Relaxed point defects in CuYP2S6 (P21)

Each is one defect in a periodic cell, named by the atoms that it adds and removes. Nearby atoms may have rearranged, and its site needn't be the most stable one. Unless it was free, the lattice is the bulk crystal's, which may come from another functional.

Cu in place of one S atom (Cu7P12S35Y6, charge -3), loosely relaxed in r2SCAN:
60
Lattice="6.5124 7.3274 -0.09 6.3335 0 9.3706 6.6912 -7.3274 -9.5506" pbc="T T T"
Y 11.422 -2.038 -9.551
S 7.306 -5.211 -7.055
S 12.458 -1.664 -6.834
P 11.147 -0.194 -6.719
Cu 10.022 -4.58 -5.8
Cu 10.034 2.592 -5.662
S 10.614 0.553 -4.901
S 8.828 -3.034 -4.817
Cu 16.177 -0.852 -4.043
Cu 9.557 -1.191 -3.726
P 8.112 -4.366 -3.274
Cu 13.609 0.978 -3.178
S 12.751 -1.429 -3.106
S 7.323 2.018 -2.886
P 8.597 3.51 -2.914
S 5.708 -1.565 -2.562
S 9.795 -4.612 -2.058
P 7.516 -2.523 -2.1
P 14.234 -2.1 -1.979
S 15.791 -0.727 -1.826
P 7.618 5.148 -1.759
S 10.186 3.088 -1.717
S 2.581 -0.74 -1.58
S 9.572 -0.36 -1.612
S 12.806 1.057 -1.12
S 12.169 -6.641 -0.258
S 13.726 -2.898 -0.174
S 5.707 0.631 -0.216
Y 8.436 1.494 -0.178
S 7.232 -3.102 -0.095
Y 4.745 -2.086 -0.052
Y 11.529 -1.031 -0.086
Y 1.799 1.659 -0.037
Y 14.992 1.669 -0.022
S 7.304 4.259 0.052
S 15.9 -0.695 1.452
P 11.771 1.325 1.534
S 10.32 2.875 1.522
P 11.882 -5.816 1.605
S 10.449 -4.359 1.641
S 2.836 -0.6 1.57
S 9.305 -0.645 1.627
P 5.401 1.489 1.604
S 3.863 2.924 1.571
S 13.499 2.001 2.331
S 7.07 2.121 2.431
S 5.688 -1.651 2.725
S 12.191 -1.517 2.791
P 4.431 -0.141 2.758
P 10.835 -0.063 2.889
Cu 9.772 2.716 3.705
S 4.03 0.766 4.548
S 10.287 0.754 4.675
S 8.92 4.43 4.748
S 8.889 -2.973 4.75
Cu 9.883 -1.194 5.748
P 8.49 3.545 6.534
S 7.192 2.06 6.602
S 12.24 5.784 6.831
S 10.044 3.042 7.77

Cu in place of one S atom (Cu7P12S35Y6, charge +2, atomic moments summing to 0.7 μB), loosely relaxed in r2SCAN:
60
Lattice="6.5124 7.3274 -0.09 6.3335 0 9.3706 6.6912 -7.3274 -9.5506" pbc="T T T"
P 5.648 -5.872 -7.814
S 7.282 -5.039 -6.952
S 12.444 -1.678 -6.769
P 11.188 -0.175 -6.735
Cu 8.682 -6.517 -6.221
S 10.909 0.812 -4.942
Cu 5.043 -2.361 -4.64
Cu 9.107 0.563 -3.699
S 7.469 2.002 -3.078
P 8.768 -3.939 -3.039
S 13.939 1.925 -3.026
P 8.76 3.533 -2.948
S 5.992 -1.65 -2.676
S 12.522 -1.543 -2.67
P 7.758 -2.277 -1.913
P 14.224 -2.184 -1.888
S 9.214 -0.797 -1.853
S 15.779 -0.787 -1.847
S 10.302 2.972 -1.753
P 7.699 5.122 -1.797
S 10.328 -4.318 -1.737
S 2.723 -0.788 -1.648
S 5.757 0.594 -0.26
S 12.308 0.612 -0.3
Y 14.956 1.6 -0.282
S 12.381 -6.756 -0.226
Y 11.305 -2.069 -0.186
Y 8.399 1.535 -0.109
Y 1.966 1.65 -0.097
S 7.427 -3.034 -0.036
S 13.932 -3.019 -0.037
Y 4.774 -2.089 -0.032
S 7.415 4.227 0.018
Y 4.738 5.209 0.008
S 10.488 -4.42 1.447
S 15.932 -0.613 1.434
S 9.482 -0.673 1.503
P 12.009 1.504 1.518
S 10.448 2.893 1.469
S 2.887 -0.679 1.588
P 5.429 1.471 1.581
S 3.946 2.879 1.558
S 13.712 2.164 2.265
S 7.164 2.054 2.355
S 5.81 -1.698 2.673
P 4.533 -0.209 2.748
P 11.028 -0.095 2.714
S 12.355 -1.601 2.806
Cu 9.896 2.796 3.643
Cu 16.655 2.782 3.589
S 3.918 0.647 4.513
S 10.563 0.831 4.474
S 9.114 -2.873 4.71
S 8.771 4.367 4.676
Cu 9.489 -0.766 5.532
Cu 9.515 6.295 5.488
P 8.45 3.487 6.494
S 7.2 1.97 6.626
S 12.338 5.736 6.786
S 10.087 3.031 7.64

Cu in place of one S atom (Cu7P12S35Y6, charge -2, atomic moments summing to 0.5 μB), loosely relaxed in r2SCAN:
60
Lattice="6.5124 7.3274 -0.09 6.3335 0 9.3706 6.6912 -7.3274 -9.5506" pbc="T T T"
S 7.649 -4.326 -7.693
P 5.644 -5.957 -7.508
P 10.852 -0.233 -6.852
S 12.039 -1.811 -6.761
Cu 9.42 -4.76 -6.21
S 10.317 0.627 -5.056
S 9.039 -3.027 -4.714
Cu 9.521 -1.022 -3.9
S 13.829 1.965 -2.972
P 8.618 -3.882 -2.941
S 7.37 1.979 -2.865
P 8.612 3.505 -2.938
S 5.958 -1.623 -2.574
S 12.506 -1.678 -2.507
S 15.783 -0.657 -1.997
P 7.66 -2.247 -1.771
S 10.226 3.029 -1.759
P 7.66 5.145 -1.778
S 10.197 -4.369 -1.726
S 2.719 -0.806 -1.691
S 9.189 -0.834 -1.706
P 14.276 -2.097 -1.607
S 12.146 0.643 -0.307
Y 14.863 1.534 -0.282
Y 17.672 -2.044 -0.235
S 5.819 0.5 -0.222
Y 8.406 1.572 -0.165
Y 2.012 1.63 -0.124
S 12.399 -6.811 -0.005
Y 4.701 -2.093 -0.018
Y 11.316 -2.144 -0.033
S 7.353 4.268 0.041
S 7.319 -3.103 0.058
Cu 14.365 -2.578 0.492
S 15.584 -0.738 1.205
S 4.063 2.859 1.422
S 10.393 -4.543 1.478
S 9.372 -0.695 1.469
S 2.843 -0.629 1.509
P 11.884 1.473 1.53
S 10.357 2.901 1.519
P 5.5 1.417 1.585
S 13.595 2.076 2.313
S 7.221 1.985 2.395
S 12.262 -1.648 2.597
P 10.934 -0.177 2.68
P 4.402 -0.148 2.739
S 5.631 -1.691 2.777
Cu 16.217 2.677 3.522
Cu 9.764 2.71 3.724
S 3.805 0.808 4.428
S 10.502 0.724 4.483
S 8.831 -2.956 4.714
S 8.708 4.39 4.705
Cu 9.419 6.398 5.346
Cu 9.5 -0.965 5.479
P 8.42 3.622 6.614
S 7.116 2.125 6.761
S 12.322 5.824 6.799
S 10.136 3.059 7.567

P in place of one Y atom (Cu6P13S36Y5, charge -2), loosely relaxed in r2SCAN:
60
Lattice="6.5124 7.3274 -0.09 6.3335 0 9.3706 6.6912 -7.3274 -9.5506" pbc="T T T"
Y 11.369 -2.053 -9.53
P 5.734 -5.91 -7.8
S 7.458 -5.271 -7.019
S 12.547 -1.686 -6.78
P 11.213 -0.228 -6.756
Cu 9.955 -4.643 -5.776
S 10.74 0.761 -5.011
S 9.14 -2.867 -4.723
Cu 9.732 -0.871 -3.934
S 13.815 2.058 -3.211
P 8.494 -3.772 -2.99
P 8.595 3.454 -2.981
S 7.322 1.956 -2.897
S 12.49 -1.549 -2.654
S 5.88 -1.481 -2.645
P 14.205 -2.18 -1.872
S 10.236 -4.194 -1.8
P 7.553 -2.134 -1.793
S 15.716 -0.804 -1.838
S 9.145 -0.737 -1.777
S 10.211 3.001 -1.805
P 7.626 5.095 -1.827
S 2.622 -0.796 -1.714
S 12.333 -6.765 -0.266
P 15.832 1.97 -0.295
S 5.678 0.64 -0.225
S 12.262 0.666 -0.246
Y 8.388 1.567 -0.18
Y 4.653 -2.068 -0.068
Y 11.243 -1.912 -0.108
Y 1.862 1.621 -0.062
S 13.863 -3.035 -0.036
S 7.213 -2.85 0.039
S 7.336 4.249 0.014
S 10.325 -4.415 1.332
S 2.811 -0.62 1.514
S 9.288 -0.649 1.48
S 10.315 2.874 1.455
S 15.935 -0.77 1.55
P 5.393 1.461 1.618
P 11.926 1.489 1.564
S 3.898 2.913 1.6
S 7.112 2.056 2.391
S 12.139 -1.686 2.636
S 13.386 2.234 2.624
S 5.623 -1.705 2.722
P 4.389 -0.179 2.747
P 10.893 -0.148 2.662
Cu 16.04 2.527 3.349
Cu 9.798 2.68 3.65
S 3.934 0.675 4.542
S 10.409 0.682 4.468
S 8.82 -3.032 4.667
S 8.816 4.334 4.717
Cu 9.436 -1.029 5.458
Cu 9.495 6.313 5.525
P 8.406 3.475 6.529
S 7.146 1.962 6.593
S 12.237 5.714 6.795
S 10.031 3.004 7.699

P in place of one Y atom (Cu6P13S36Y5, charge -4), loosely relaxed in r2SCAN:
60
Lattice="6.5124 7.3274 -0.09 6.3335 0 9.3706 6.6912 -7.3274 -9.5506" pbc="T T T"
Y 11.509 -1.927 -9.509
P 5.682 -5.818 -7.707
S 7.409 -5.074 -7.025
S 12.73 -1.62 -6.787
P 11.326 -0.237 -6.668
Cu 10.092 -4.511 -5.744
Cu 10.282 2.628 -5.561
S 9.029 -2.75 -4.927
S 10.911 0.605 -4.845
Cu 10.214 -1.206 -3.725
S 7.047 -5.187 -3.448
P 8.416 -3.828 -3.24
S 7.482 1.986 -2.895
P 8.7 3.533 -2.948
S 11.798 -2.535 -2.674
S 5.788 -1.415 -2.639
P 13.675 -1.875 -2.038
P 7.471 -2.263 -1.934
S 16.236 -0.597 -1.812
S 10.306 3.112 -1.778
P 7.727 5.153 -1.799
S 9.042 -0.902 -1.736
S 2.685 -0.711 -1.652
S 9.948 -4.744 -1.541
P 15.323 1.108 -0.913
S 11.595 0.54 -0.393
S 5.768 0.708 -0.253
S 12.398 -6.644 -0.171
Y 8.596 1.475 -0.218
S 7.137 -3.139 -0.139
S 13.688 -2.845 -0.124
Y 4.701 -1.97 -0.069
Y 10.954 -2.308 -0.026
Y 1.825 1.892 -0.005
S 7.434 4.247 0.002
S 2.867 -0.487 1.525
P 11.75 1.403 1.455
S 10.312 2.945 1.495
S 9.109 -0.776 1.595
P 5.477 1.545 1.581
S 4.006 3.013 1.607
S 10.459 -4.5 1.708
S 16.045 -0.801 1.653
S 13.443 1.899 2.233
S 7.205 2.1 2.361
S 5.669 -1.625 2.674
S 12.055 -1.64 2.68
P 10.751 -0.172 2.658
P 4.459 -0.067 2.722
Cu 9.726 2.801 3.684
S 10.325 0.766 4.432
S 4.085 0.805 4.525
S 8.943 -2.977 4.698
S 8.859 4.516 4.764
Cu 9.65 6.461 5.535
Cu 9.597 -0.996 5.555
S 7.282 2.065 6.63
P 8.296 3.779 6.616
S 12.379 5.807 6.791
S 9.944 3.316 7.802

P in place of one Y atom (Cu6P13S36Y5, charge -1, atomic moments summing to 0.5 μB), loosely relaxed in r2SCAN:
60
Lattice="6.5124 7.3274 -0.09 6.3335 0 9.3706 6.6912 -7.3274 -9.5506" pbc="T T T"
Y 11.348 -2.082 -9.565
P 5.635 -5.953 -7.838
S 7.286 -5.202 -7.068
S 12.467 -1.683 -6.814
P 11.121 -0.244 -6.771
Cu 10.025 -4.633 -5.781
S 10.692 0.735 -5.022
S 9.137 -2.915 -4.709
Cu 9.713 -0.908 -3.932
S 13.874 1.987 -3.142
P 8.51 -3.808 -2.975
P 8.6 3.457 -2.966
S 7.333 1.954 -2.888
S 12.485 -1.542 -2.662
S 5.912 -1.54 -2.607
P 14.208 -2.177 -1.896
S 15.729 -0.806 -1.872
P 7.595 -2.16 -1.762
S 9.164 -0.752 -1.765
S 10.217 3.007 -1.788
P 7.631 5.101 -1.818
S 10.241 -4.187 -1.726
S 2.636 -0.795 -1.703
S 12.271 -6.754 -0.309
P 15.709 2.013 -0.296
S 5.69 0.626 -0.229
S 12.307 0.695 -0.24
Y 8.386 1.583 -0.169
S 13.874 -3.035 -0.06
Y 11.303 -1.844 -0.092
Y 1.85 1.624 -0.101
Y 4.669 -2.082 -0.043
S 7.328 4.26 0.021
S 7.281 -2.916 0.067
S 10.385 -4.435 1.397
S 15.874 -0.705 1.465
S 2.802 -0.61 1.521
S 9.327 -0.63 1.491
S 10.336 2.876 1.467
P 5.39 1.456 1.607
P 11.955 1.506 1.576
S 3.864 2.893 1.58
S 7.094 2.076 2.388
S 12.176 -1.675 2.638
S 13.425 2.271 2.615
S 5.629 -1.699 2.711
P 4.391 -0.176 2.742
P 10.93 -0.135 2.68
Cu 16.007 2.526 3.388
Cu 9.826 2.674 3.66
S 3.948 0.678 4.539
S 10.455 0.688 4.489
S 8.824 -3.013 4.686
S 8.817 4.333 4.691
Cu 9.445 -1.01 5.467
Cu 9.504 6.305 5.494
P 8.411 3.479 6.503
S 7.142 1.97 6.574
S 12.247 5.725 6.792
S 10.03 3 7.68

P in place of one Y atom (Cu6P13S36Y5, charge -3, atomic moments summing to 0.5 μB), relaxed in r2SCAN:
60
Lattice="6.5124 7.3274 -0.09 6.3335 0 9.3706 6.6912 -7.3274 -9.5506" pbc="T T T"
Y 11.538 -1.922 -9.494
P 5.657 -5.797 -7.728
S 7.359 -5.04 -7.008
S 12.723 -1.588 -6.791
P 11.302 -0.22 -6.692
Cu 10.114 -4.548 -5.773
Cu 10.188 2.631 -5.663
S 10.846 0.632 -4.883
S 9.082 -2.878 -4.768
Cu 10.199 -1.169 -3.706
S 13.584 2.028 -3.509
P 8.362 -3.895 -3.139
P 8.694 3.522 -2.951
S 7.478 1.975 -2.887
S 11.83 -2.461 -2.678
S 5.827 -1.513 -2.639
P 13.701 -1.868 -2.018
S 9.905 -4.619 -1.808
P 7.476 -2.288 -1.839
S 16.27 -0.506 -1.839
S 10.298 3.094 -1.774
P 7.736 5.153 -1.797
S 9.043 -0.93 -1.71
S 2.701 -0.718 -1.656
P 15.278 1.12 -1.025
S 11.624 0.549 -0.378
S 5.769 0.685 -0.262
S 12.394 -6.612 -0.19
Y 8.58 1.483 -0.203
S 7.155 -3.175 -0.064
S 13.703 -2.835 -0.108
Y 10.999 -2.227 0.003
Y 4.682 -2.004 -0.044
Y 1.837 1.904 0.007
S 7.444 4.253 0.01
S 2.864 -0.483 1.534
P 11.762 1.403 1.478
S 10.313 2.936 1.512
S 10.395 -4.515 1.593
S 9.119 -0.763 1.608
S 16.038 -0.813 1.618
P 5.486 1.528 1.571
S 4.016 3.009 1.606
S 13.456 1.889 2.256
S 7.209 2.096 2.348
S 12.05 -1.655 2.683
S 5.671 -1.643 2.666
P 10.757 -0.169 2.678
P 4.472 -0.08 2.716
Cu 9.752 2.808 3.708
S 4.128 0.795 4.521
S 10.352 0.766 4.456
S 8.924 -2.976 4.695
S 8.856 4.523 4.77
Cu 9.555 -0.986 5.536
Cu 9.645 6.469 5.506
S 7.291 2.08 6.649
P 8.306 3.791 6.624
S 12.384 5.814 6.802
S 9.95 3.352 7.819

P in place of one Cu atom (Cu5P13S36Y6, charge +2), loosely relaxed in r2SCAN:
60
Lattice="6.5124 7.3274 -0.09 6.3335 0 9.3706 6.6912 -7.3274 -9.5506" pbc="T T T"
P 5.551 -5.939 -7.814
S 10.616 -4.269 -7.776
S 7.244 -5.349 -7.018
P 10.925 -0.126 -6.687
S 12.234 -1.75 -6.377
P 11.144 -3.521 -5.718
S 10.547 0.825 -4.953
S 9.189 -2.836 -4.946
Cu 9.586 -0.883 -3.967
S 13.915 1.971 -3.201
P 8.688 -3.896 -3
S 7.32 1.979 -2.853
P 8.567 3.501 -2.934
S 12.419 -1.605 -2.667
S 5.947 -1.556 -2.623
P 14.115 -2.257 -1.885
P 7.653 -2.199 -1.88
S 15.631 -0.814 -1.871
S 10.276 -4.336 -1.838
S 9.167 -0.782 -1.781
P 7.608 5.143 -1.784
S 2.627 -0.762 -1.667
S 10.189 3.071 -1.749
S 12.185 0.617 -0.367
S 12.14 -6.83 -0.263
Y 14.818 1.574 -0.333
Y 8.351 1.651 -0.151
S 7.365 -3.088 -0.06
Y 11.179 -2.056 -0.103
S 5.654 0.748 -0.15
Y 1.726 1.54 -0.073
S 13.804 -3.087 -0.038
Y 4.695 -2.035 -0.027
S 7.269 4.327 0.075
S 10.351 -4.528 1.444
S 15.822 -0.782 1.428
S 2.833 -0.607 1.538
S 9.315 -0.617 1.451
P 11.908 1.451 1.488
S 10.399 2.896 1.485
P 5.453 1.429 1.748
S 13.65 2.066 2.206
S 7.136 2.104 2.504
S 12.164 -1.724 2.575
S 5.685 -1.668 2.676
P 10.927 -0.19 2.651
P 4.377 -0.192 2.834
Cu 16.267 2.79 3.529
Cu 9.901 2.655 3.679
S 10.541 0.664 4.462
S 3.903 0.642 4.584
S 8.742 -2.926 4.723
S 8.847 4.269 4.743
Cu 9.433 -0.944 5.496
Cu 9.527 6.242 5.501
P 8.378 3.414 6.537
S 7.093 1.926 6.598
S 12.239 5.759 6.768
S 9.973 2.93 7.769
Y 10.953 5.182 9.156

P in place of one Cu atom (Cu5P13S36Y6, charge -2), loosely relaxed in r2SCAN:
60
Lattice="6.5124 7.3274 -0.09 6.3335 0 9.3706 6.6912 -7.3274 -9.5506" pbc="T T T"
S 7.307 -5.203 -7.063
S 12.456 -1.683 -6.876
P 11.195 -0.173 -6.785
S 10.875 0.734 -4.988
P 9.49 -2.928 -4.812
S 7.703 -1.816 -4.562
Cu 10.083 -0.992 -3.834
S 14.018 1.902 -3.053
P 8.836 -3.936 -3.024
S 7.321 1.983 -2.935
P 8.635 3.449 -2.948
S 12.467 -1.647 -2.707
S 5.644 -1.589 -2.409
P 7.626 -2.168 -2.314
P 14.186 -2.238 -1.886
S 9.169 -0.765 -1.758
S 15.728 -0.833 -1.829
P 7.669 5.095 -1.793
S 10.322 -4.437 -1.7
S 10.193 2.942 -1.735
S 2.678 -0.823 -1.619
S 12.197 0.585 -0.365
S 12.306 -6.761 -0.292
Y 14.804 1.69 -0.303
S 7.329 -3.066 -0.235
Y 11.107 -2.115 -0.196
S 5.669 0.577 -0.178
Y 8.297 1.522 -0.197
S 13.858 -3.095 -0.063
Y 1.914 1.574 -0.026
S 7.355 4.222 0.031
Y 4.707 5.211 0.008
Y 4.729 -2.123 0.093
S 9.264 -0.673 1.431
S 15.916 -0.635 1.41
P 11.962 -5.871 1.512
S 10.386 -4.486 1.471
P 11.884 1.425 1.468
S 10.339 2.829 1.473
S 2.847 -0.661 1.628
P 5.363 1.472 1.648
S 3.888 2.886 1.58
S 13.572 2.069 2.266
S 12.098 -1.75 2.404
S 7.11 2.081 2.375
P 10.882 -0.216 2.584
S 5.729 -1.68 2.715
P 4.435 -0.174 2.846
Cu 16.489 2.696 3.603
Cu 9.872 2.62 3.678
S 10.552 0.615 4.412
S 4.005 0.638 4.614
S 8.946 -2.988 4.735
S 8.881 4.297 4.717
Cu 9.597 6.252 5.531
Cu 9.95 -1.165 5.663
P 8.46 3.438 6.524
S 7.212 1.922 6.598
S 12.291 5.719 6.802
S 10.066 2.984 7.709

P in place of one Cu atom (Cu5P13S36Y6, charge +1, atomic moments summing to 0.6 μB), loosely relaxed in r2SCAN:
60
Lattice="6.5124 7.3274 -0.09 6.3335 0 9.3706 6.6912 -7.3274 -9.5506" pbc="T T T"
S 7.256 -5.25 -7.04
P 11.003 -0.07 -6.758
S 12.348 -1.64 -6.675
P 11.158 -3.405 -5.836
S 9.337 -2.747 -5.252
S 10.66 0.788 -4.965
Cu 9.704 -0.962 -3.977
P 8.514 -3.988 -2.936
S 13.687 1.886 -2.892
S 7.327 1.96 -2.868
P 8.575 3.481 -2.933
S 12.405 -1.638 -2.671
S 5.892 -1.585 -2.555
P 14.126 -2.236 -1.891
S 15.637 -0.797 -1.868
S 10.153 -4.388 -1.753
P 7.597 -2.269 -1.821
S 9.143 -0.852 -1.813
P 7.618 5.127 -1.784
S 10.186 3.038 -1.743
S 2.625 -0.774 -1.649
S 12.198 -6.746 -0.288
S 12.142 0.573 -0.31
Y 14.764 1.594 -0.274
S 5.675 0.664 -0.17
Y 8.357 1.588 -0.177
Y 11.145 -2.102 -0.118
Y 1.778 1.595 -0.069
S 13.822 -3.056 -0.039
Y 4.663 -2.056 0.008
S 7.305 -3.046 0.055
S 7.288 4.288 0.058
S 15.852 -0.673 1.371
P 11.901 -5.849 1.522
S 10.34 -4.469 1.474
S 9.294 -0.663 1.464
P 11.872 1.418 1.532
S 10.365 2.861 1.498
S 2.817 -0.571 1.552
S 3.983 3.013 1.641
P 5.465 1.419 1.703
S 13.593 2.028 2.292
S 7.169 2.064 2.447
S 12.149 -1.736 2.602
S 5.637 -1.676 2.708
P 10.893 -0.22 2.673
P 4.37 -0.163 2.845
Cu 16.352 2.773 3.579
Cu 9.87 2.641 3.695
S 10.5 0.646 4.478
S 3.913 0.686 4.589
S 8.767 -2.952 4.726
S 8.858 4.301 4.735
Cu 9.436 -0.975 5.523
Cu 9.538 6.279 5.506
P 8.404 3.442 6.531
S 7.128 1.945 6.597
S 12.252 5.76 6.776
S 10.005 2.983 7.749
Y 10.995 5.253 9.211

P in place of one Cu atom (Cu5P13S36Y6, charge -1, atomic moments summing to 0.6 μB), loosely relaxed in r2SCAN:
60
Lattice="6.5124 7.3274 -0.09 6.3335 0 9.3706 6.6912 -7.3274 -9.5506" pbc="T T T"
P 5.651 -5.872 -7.817
S 7.347 -5.25 -7.033
S 12.346 -1.714 -6.803
P 11.146 -0.156 -6.779
S 8.311 -2.207 -5.366
S 10.766 0.728 -4.972
P 9.906 -3.231 -4.629
Cu 9.58 -0.924 -4.021
S 13.992 1.932 -2.975
P 8.852 -3.959 -2.902
S 7.341 1.964 -2.9
P 8.612 3.469 -2.949
S 5.975 -1.647 -2.578
S 12.47 -1.617 -2.629
P 7.725 -2.27 -1.877
P 14.184 -2.238 -1.86
S 15.72 -0.829 -1.854
S 9.205 -0.794 -1.781
S 10.218 2.999 -1.771
P 7.659 5.11 -1.789
S 2.685 -0.804 -1.679
S 10.31 -4.41 -1.526
S 12.307 -6.768 -0.255
S 12.199 0.609 -0.322
S 5.707 0.59 -0.221
Y 8.321 1.588 -0.182
Y 14.866 1.582 -0.224
Y 11.198 -2.092 -0.104
S 7.387 -3.084 -0.015
S 13.881 -3.063 -0.014
Y 4.746 -2.068 -0.033
Y 1.9 1.582 -0.04
S 7.353 4.263 0.047
Y 4.686 5.216 0
S 15.921 -0.552 1.311
S 9.26 -0.627 1.413
S 10.431 -4.461 1.535
S 2.86 -0.68 1.539
P 11.876 1.457 1.508
S 3.885 2.869 1.549
S 10.358 2.888 1.462
P 5.366 1.461 1.62
S 13.58 2.065 2.307
S 7.104 2.085 2.359
S 5.735 -1.701 2.626
S 12.065 -1.687 2.573
P 10.835 -0.161 2.626
P 4.437 -0.206 2.783
Cu 9.802 2.68 3.645
Cu 16.465 2.72 3.628
S 10.442 0.687 4.439
S 4.004 0.587 4.558
S 8.835 -2.985 4.705
S 8.787 4.314 4.715
Cu 9.457 -0.985 5.487
Cu 9.571 6.241 5.507
P 8.42 3.437 6.525
S 7.154 1.933 6.618
S 12.284 5.74 6.811
S 10.048 2.986 7.678

P in place of one S atom (Cu6P13S35Y6, charge +1), loosely relaxed in r2SCAN:
60
Lattice="6.5124 7.3274 -0.09 6.3335 0 9.3706 6.6912 -7.3274 -9.5506" pbc="T T T"
Y 11.358 -2.087 -9.557
S 7.196 -5.207 -7.098
S 12.333 -1.629 -6.834
P 11.048 -0.138 -6.814
Cu 10.339 -4.694 -5.7
S 10.592 0.796 -5.057
P 10.047 -3.125 -4.249
Cu 9.947 -0.939 -3.848
P 8.484 -3.834 -2.961
S 13.834 1.929 -2.975
S 7.316 1.988 -2.889
P 8.576 3.498 -2.949
S 5.919 -1.571 -2.587
S 12.486 -1.411 -2.639
S 10.436 -4.017 -2.185
P 14.158 -2.159 -1.873
P 7.616 -2.169 -1.788
S 15.707 -0.76 -1.844
S 10.185 3.044 -1.752
P 7.612 5.13 -1.788
S 2.617 -0.76 -1.663
S 9.132 -0.748 -1.728
S 12.152 -6.712 -0.353
S 12.127 0.664 -0.291
S 5.669 0.621 -0.244
Y 14.738 1.515 -0.197
Y 8.297 1.639 -0.155
S 13.813 -3.021 -0.052
Y 11.201 -1.974 -0.079
Y 1.786 1.595 -0.071
S 7.342 -3.079 0.019
Y 4.646 -2.068 -0.026
S 7.315 4.298 0.06
S 10.29 -4.429 1.335
S 15.789 -0.657 1.377
P 11.845 -5.85 1.471
S 9.307 -0.612 1.499
S 10.327 2.906 1.519
S 2.804 -0.669 1.585
P 5.371 1.429 1.607
P 11.847 1.495 1.566
S 3.824 2.844 1.603
S 13.586 2.107 2.298
S 7.059 2.095 2.392
S 5.721 -1.738 2.618
S 12.168 -1.674 2.623
P 4.444 -0.249 2.734
P 10.898 -0.166 2.707
Cu 16.266 2.773 3.466
Cu 9.84 2.685 3.721
S 10.503 0.701 4.511
S 4.101 0.561 4.567
S 8.79 -2.931 4.713
S 8.787 4.351 4.713
Cu 9.433 -0.948 5.51
Cu 9.513 6.295 5.521
P 8.382 3.497 6.522
S 7.091 2.01 6.593
S 12.227 5.731 6.812
S 9.979 3.019 7.719

P in place of one S atom (Cu6P13S35Y6, charge +3), loosely relaxed in r2SCAN:
60
Lattice="6.5124 7.3274 -0.09 6.3335 0 9.3706 6.6912 -7.3274 -9.5506" pbc="T T T"
Y 11.436 -1.997 -9.505
S 7.276 -5.035 -7.039
S 12.517 -1.629 -6.754
P 11.236 -0.148 -6.68
Cu 10.063 -4.704 -5.719
S 10.852 0.793 -4.894
S 9.385 -2.84 -4.71
P 8.508 -5.817 -4.496
Cu 15.836 -0.58 -4.002
Cu 9.665 -0.757 -3.881
P 8.802 -3.99 -3.09
P 8.531 3.494 -2.966
S 7.296 1.959 -2.909
S 5.85 -1.771 -2.722
S 12.306 -1.697 -2.574
P 7.498 -2.455 -1.919
P 14.061 -2.166 -1.803
S 9.045 -1.041 -1.792
S 15.453 -0.593 -1.775
S 10.144 3.009 -1.785
P 7.596 5.15 -1.789
S 10.119 -4.542 -1.663
S 2.628 -0.767 -1.671
S 5.632 0.615 -0.282
S 12.211 0.668 -0.275
S 12.261 -6.654 -0.235
Y 8.291 1.606 -0.216
S 7.217 -3.249 -0.067
Y 4.598 -2.131 -0.097
Y 1.898 1.658 -0.109
Y 11.176 -2.063 -0.014
S 13.872 -2.977 0.059
S 7.323 4.293 0.055
Y 14.837 1.494 0.181
S 9.261 -0.619 1.386
S 10.289 2.935 1.467
P 11.916 -5.811 1.584
S 10.378 -4.411 1.597
S 15.917 -0.673 1.586
S 2.774 -0.625 1.617
P 5.43 1.433 1.57
P 11.809 1.509 1.557
S 3.919 2.884 1.638
S 7.121 2.016 2.375
S 13.466 2.131 2.463
P 4.467 -0.256 2.642
S 5.714 -1.745 2.681
S 12.086 -1.617 2.687
P 10.797 -0.126 2.672
Cu 16.411 2.738 3.702
Cu 9.788 2.847 3.693
S 10.29 0.768 4.431
S 4.194 0.655 4.574
S 8.749 -2.939 4.702
S 8.89 4.557 4.811
Cu 9.357 -0.93 5.479
S 7.233 2.078 6.584
P 8.458 3.619 6.585
S 12.217 5.837 6.859
S 10.061 3.168 7.77

P in place of one S atom (Cu6P13S35Y6, charge -1), relaxed in r2SCAN:
60
Lattice="6.5124 7.3274 -0.09 6.3335 0 9.3706 6.6912 -7.3274 -9.5506" pbc="T T T"
Y 11.371 -2.049 -9.548
S 7.259 -5.204 -7.075
S 12.387 -1.661 -6.861
P 11.105 -0.166 -6.779
Cu 10.021 -4.582 -5.749
S 10.706 0.706 -4.979
P 8.911 -2.884 -4.888
Cu 9.649 -0.996 -3.984
P 8.601 -3.791 -3.071
S 7.339 1.99 -2.901
S 13.86 1.985 -2.914
P 8.607 3.494 -2.947
S 12.442 -1.579 -2.684
S 5.9 -1.547 -2.543
P 14.145 -2.182 -1.889
P 7.636 -2.211 -1.823
S 15.686 -0.769 -1.846
S 9.151 -0.747 -1.764
P 7.634 5.132 -1.795
S 10.166 -4.249 -1.701
S 2.64 -0.762 -1.667
S 10.203 3.033 -1.75
S 12.208 -6.703 -0.314
S 12.19 0.613 -0.315
Y 14.843 1.657 -0.294
S 5.698 0.617 -0.222
Y 8.35 1.579 -0.181
Y 11.149 -2.081 -0.145
Y 1.816 1.633 -0.06
S 7.309 -3.023 0.043
S 13.839 -3.024 -0.048
Y 4.694 -2.052 -0.027
S 7.331 4.277 0.037
S 15.847 -0.614 1.38
P 11.893 -5.858 1.523
S 10.363 -4.436 1.49
S 9.31 -0.641 1.472
P 11.892 1.454 1.519
S 10.361 2.881 1.483
S 2.817 -0.616 1.554
P 5.388 1.475 1.609
S 3.871 2.893 1.584
S 13.59 2.087 2.302
S 7.103 2.096 2.378
S 12.175 -1.689 2.613
S 5.668 -1.677 2.707
P 10.915 -0.186 2.66
P 4.411 -0.161 2.762
Cu 16.418 2.705 3.607
Cu 9.861 2.692 3.685
S 3.983 0.715 4.549
S 10.499 0.691 4.463
S 8.858 -2.961 4.715
S 8.864 4.368 4.723
Cu 9.505 -0.973 5.517
Cu 9.495 6.374 5.508
P 8.431 3.502 6.525
S 7.164 1.995 6.575
S 12.256 5.752 6.8
S 10.027 3.043 7.73
